Relaxed structures: amorphous Ta0.9Zr0.1O1.49N0.64 on 4H-SiC

The learned potential PET-MAD made the insulator by melting and quenching. DFT then relaxed each cell, the stacks only partly.

A periodic stack with two interfaces, and hydrogen caps where the channel is cut (C120H24N23O51Si120Ta27Zr3), relaxed in r2SCAN:
368
Lattice="9.2284 5.328 0 -9.2284 5.328 0 0 0 43.6" pbc="T T T"
Si -1.555 2.671 0.035
Si 1.517 2.669 0.033
Si -3.084 5.303 0.041
Si 3.028 5.337 0.01
Si 6.188 5.374 0.069
C -3.11 1.806 0.645
C -0.014 1.769 0.63
C 3.069 1.81 0.632
C -4.651 4.43 0.553
C 1.51 4.445 0.632
C -7.689 4.45 0.594
C 4.607 4.479 0.594
C -3.09 7.098 0.601
C -0.036 7.097 0.564
C 3.021 7.11 0.603
C -1.531 9.77 0.645
C -1.557 4.439 0.66
Si -3.084 1.784 2.523
Si -0.002 1.77 2.518
Si 3.077 1.78 2.51
Si -7.687 4.442 2.496
Si -4.625 4.435 2.486
Si -1.54 4.44 2.531
Si 1.534 4.441 2.519
Si 4.611 4.446 2.506
Si -3.075 7.103 2.502
Si -0.009 7.102 2.487
Si 3.065 7.106 2.505
Si -1.532 9.765 2.519
C -1.538 0.888 3.142
C 1.538 0.888 3.142
C -6.152 3.552 3.142
C -3.076 3.552 3.142
C 0 3.552 3.142
C 3.076 3.552 3.142
C 6.152 3.552 3.142
C -4.614 6.216 3.142
C -1.538 6.216 3.142
C 1.538 6.216 3.142
C 4.614 6.216 3.142
C 0 8.88 3.142
Si -1.538 0.888 5.036
Si 1.538 0.888 5.036
Si -6.152 3.552 5.036
Si -3.076 3.552 5.036
Si 0 3.552 5.036
Si 3.076 3.552 5.036
Si 6.152 3.552 5.036
Si -4.614 6.216 5.036
Si -1.538 6.216 5.036
Si 1.538 6.216 5.036
Si 4.614 6.216 5.036
Si 0 8.88 5.036
C -3.076 1.776 5.666
C 0 1.776 5.666
C 3.076 1.776 5.666
C -7.69 4.44 5.666
C -4.614 4.44 5.666
C -1.538 4.44 5.666
C 1.538 4.44 5.666
C 4.614 4.44 5.666
C 7.69 4.44 5.666
C -3.076 7.104 5.666
C 0 7.104 5.666
C 3.076 7.104 5.666
Si -3.076 1.776 7.554
Si 0 1.776 7.554
Si 3.076 1.776 7.554
Si -7.69 4.44 7.554
Si -4.614 4.44 7.554
Si -1.538 4.44 7.554
Si 1.538 4.44 7.554
Si 4.614 4.44 7.554
Si 7.69 4.44 7.554
Si -3.076 7.104 7.554
Si 0 7.104 7.554
Si 3.076 7.104 7.554
C 0 0 8.178
C -4.614 2.664 8.178
C -1.538 2.664 8.178
C 1.538 2.664 8.178
C 4.614 2.664 8.178
C -6.152 5.328 8.178
C -3.076 5.328 8.178
C 0 5.328 8.178
C 3.076 5.328 8.178
C 6.152 5.328 8.178
C -1.538 7.992 8.178
C 1.538 7.992 8.178
Si 0 0 10.071
Si -4.614 2.664 10.071
Si -1.538 2.664 10.071
Si 1.538 2.664 10.071
Si 4.614 2.664 10.071
Si -6.152 5.328 10.071
Si -3.076 5.328 10.071
Si 0 5.328 10.071
Si 3.076 5.328 10.071
Si 6.152 5.328 10.071
Si -1.538 7.992 10.071
Si 1.538 7.992 10.071
C -3.076 1.776 10.702
C 0 1.776 10.702
C 3.076 1.776 10.702
C -7.69 4.44 10.702
C -4.614 4.44 10.702
C -1.538 4.44 10.702
C 1.538 4.44 10.702
C 4.614 4.44 10.702
C 7.69 4.44 10.702
C -3.076 7.104 10.702
C 0 7.104 10.702
C 3.076 7.104 10.702
H -3.076 1.776 11.772
H 0 1.776 11.772
H 3.076 1.776 11.772
H -7.69 4.44 11.772
H -4.614 4.44 11.772
H -1.538 4.44 11.772
H 1.538 4.44 11.772
H 4.614 4.44 11.772
H 7.69 4.44 11.772
H -3.076 7.104 11.772
H 0 7.104 11.772
H 3.076 7.104 11.772
H -3.076 1.776 15.632
H 0 1.776 15.632
H 3.076 1.776 15.632
H -7.69 4.44 15.632
H -4.614 4.44 15.632
H -1.538 4.44 15.632
H 1.538 4.44 15.632
H 4.614 4.44 15.632
H 7.69 4.44 15.632
H -3.076 7.104 15.632
H 0 7.104 15.632
H 3.076 7.104 15.632
C -3.076 1.776 16.702
C 0 1.776 16.702
C 3.076 1.776 16.702
C -7.69 4.44 16.702
C -4.614 4.44 16.702
C -1.538 4.44 16.702
C 1.538 4.44 16.702
C 4.614 4.44 16.702
C 7.69 4.44 16.702
C -3.076 7.104 16.702
C 0 7.104 16.702
C 3.076 7.104 16.702
Si 0 0 17.333
Si -4.614 2.664 17.333
Si -1.538 2.664 17.333
Si 1.538 2.664 17.333
Si 4.614 2.664 17.333
Si -6.152 5.328 17.333
Si -3.076 5.328 17.333
Si 0 5.328 17.333
Si 3.076 5.328 17.333
Si 6.152 5.328 17.333
Si -1.538 7.992 17.333
Si 1.538 7.992 17.333
C 0 0 19.227
C -4.614 2.664 19.227
C -1.538 2.664 19.227
C 1.538 2.664 19.227
C 4.614 2.664 19.227
C -6.152 5.328 19.227
C -3.076 5.328 19.227
C 0 5.328 19.227
C 3.076 5.328 19.227
C 6.152 5.328 19.227
C -1.538 7.992 19.227
C 1.538 7.992 19.227
Si -3.076 1.776 19.85
Si 0 1.776 19.85
Si 3.076 1.776 19.85
Si -7.69 4.44 19.85
Si -4.614 4.44 19.85
Si -1.538 4.44 19.85
Si 1.538 4.44 19.85
Si 4.614 4.44 19.85
Si 7.69 4.44 19.85
Si -3.076 7.104 19.85
Si 0 7.104 19.85
Si 3.076 7.104 19.85
C -3.076 1.776 21.738
C 0 1.776 21.738
C 3.076 1.776 21.738
C -7.69 4.44 21.738
C -4.614 4.44 21.738
C -1.538 4.44 21.738
C 1.538 4.44 21.738
C 4.614 4.44 21.738
C 7.69 4.44 21.738
C -3.076 7.104 21.738
C 0 7.104 21.738
C 3.076 7.104 21.738
Si -1.538 0.888 22.369
Si 1.538 0.888 22.369
Si -6.152 3.552 22.369
Si -3.076 3.552 22.369
Si 0 3.552 22.369
Si 3.076 3.552 22.369
Si 6.152 3.552 22.369
Si -4.614 6.216 22.369
Si -1.538 6.216 22.369
Si 1.538 6.216 22.369
Si 4.614 6.216 22.369
Si 0 8.88 22.369
C -1.538 0.888 24.262
C 1.538 0.888 24.262
C -6.152 3.552 24.262
C -3.076 3.552 24.262
C 0 3.552 24.262
C 3.076 3.552 24.262
C 6.152 3.552 24.262
C -4.614 6.216 24.262
C -1.538 6.216 24.262
C 1.538 6.216 24.262
C 4.614 6.216 24.262
C 0 8.88 24.262
Si -3.069 1.779 24.898
Si 0.003 1.773 24.904
Si -7.682 4.439 24.899
Si -4.617 4.436 24.918
Si -1.535 4.437 24.908
Si 1.548 4.436 24.896
Si 4.622 4.435 24.887
Si 7.692 4.442 24.869
Si -6.149 7.104 24.889
Si -3.08 7.095 24.892
Si -0.005 7.092 24.899
Si 3.083 7.108 24.902
C -1.521 9.761 26.73
C -3.046 1.779 26.791
C 0.024 1.759 26.805
C -7.659 4.424 26.794
C -4.616 4.431 26.841
C -1.516 4.428 26.8
C 1.586 4.428 26.799
C 4.65 4.431 26.773
C -6.133 7.105 26.773
C -3.081 7.076 26.777
C -0.009 7.069 26.805
C 3.102 7.108 26.809
Si -1.567 7.991 27.329
Si 1.567 2.641 27.398
Si -4.573 2.653 27.443
Si -6.15 5.349 27.438
Si 0.033 5.272 27.426
Si 3.133 5.329 27.393
Si 6.191 5.322 27.371
Si -4.595 7.986 27.421
Si 1.535 7.967 27.408
Si 0.025 10.609 27.402
Si -1.501 2.663 27.46
Si -3.059 5.307 27.474
O 3.347 5.432 29.026
O 6.235 5.359 29.033
O 1.388 7.915 29.014
O -1.717 8.119 28.965
O -4.399 2.548 29.136
O 1.626 2.609 29.078
O 0.174 5.001 29.06
O -6.198 5.611 29.089
N -0.061 10.486 29.114
N -1.45 2.632 29.211
N -3.092 5.13 29.168
N -4.58 7.972 29.159
Ta -1.171 0.893 30.214
Ta 4.57 6.134 30.321
Ta -6.024 7.105 30.278
Zr 0.034 8.581 30.322
Ta -3.034 3.754 30.362
Ta 0.38 3.768 30.508
Ta -3.037 8.374 30.483
O 2.407 3.41 31.167
O 6.261 6.89 31.211
O 0.131 1.809 31.316
N 7.578 4.538 31.299
O -1.455 7.322 31.282
O -1.371 4.242 31.375
N 5.047 4.528 31.363
O -4.273 7.183 31.431
N 3.341 6.645 31.73
O 1.335 8.746 31.704
N -4.424 4.087 31.759
N 0.86 5.252 31.762
N -6.459 6.058 32.071
Ta 2.7 4.948 32.449
Zr 3.037 8.611 32.697
Ta 6.438 5.288 32.806
Ta -0.751 5.89 32.79
Ta -4.457 5.779 32.88
O -2.647 5.909 33.025
Ta 1.25 0.993 33.283
O 1.155 2.846 33.469
O 8.687 5.543 33.584
O -2.845 1.663 33.776
O 4.729 4.777 33.76
O -0.183 7.482 33.83
O 1.575 9.636 34.098
N 2.13 5.084 34.284
O -2.245 9.306 34.252
N -4.859 4.45 34.43
N -0.709 4.84 34.362
N 3.489 7.426 34.425
N -4.709 7.142 34.478
Ta -0.193 9.137 34.642
Ta -3.9 2.558 35.008
N 1.972 1.253 35.183
Ta 5.124 3.418 35.177
Ta 1.81 3.274 35.325
Ta -5.703 5.569 35.747
Ta 3.144 6.038 35.707
N 3.523 3.995 36.144
Ta -1.044 4.444 36.137
O -2.686 3.495 36.189
O 4.995 6.491 36.248
O 0.191 8.955 36.468
N 0.496 3.472 36.624
O -2.888 8.287 36.636
O -6.518 4.362 37.002
O -4.35 6.023 37.047
O 1.98 6.898 36.957
O -1.276 6.017 37.209
Ta -2.882 6.83 37.807
Ta 1.591 8.477 37.952
O 0.142 7.773 39.159
O 3.13 7.969 39.187
O -5.881 6.157 39.336
O -2.931 5.34 39.43
N -3.418 7.849 39.383
O -7.979 4.623 39.538
O -2.517 2.678 39.61
O -0.253 4.329 39.611
O 2.21 5.648 39.639
O 2.119 2.898 39.687
O -0.059 1.534 39.873
O 7.683 4.67 39.916
O 5.068 5.572 39.954
Ta -7.414 6.325 40.408
Ta 3.64 6.667 40.437
Ta -1.721 1.249 40.575
Ta -1.834 4.216 40.587
Ta 1.392 4.287 40.611
Zr -4.423 6.287 40.648
Ta 5.987 3.786 40.748
Ta -0.056 8.834 40.708
N -6.186 5.655 41.821
N -1.593 8.207 41.795
N -1.596 2.689 41.931
N 4.778 2.776 41.868
O -0.12 5.085 41.937
O -9.158 5.315 41.919
O 2.854 5.358 41.942
O 4.395 7.723 41.909
O 1.316 8.073 41.895
O 1.47 2.716 41.99
O -3.032 5.213 41.968
O 6.394 5.472 42.04
Si -6.176 5.39 43.516
Si -1.575 8.012 43.528
Si 0.004 0.002 43.595
Si 4.606 2.691 43.583
Si -0.042 5.299 43.588
Si 1.487 8.01 43.559
Si 4.557 7.957 43.551
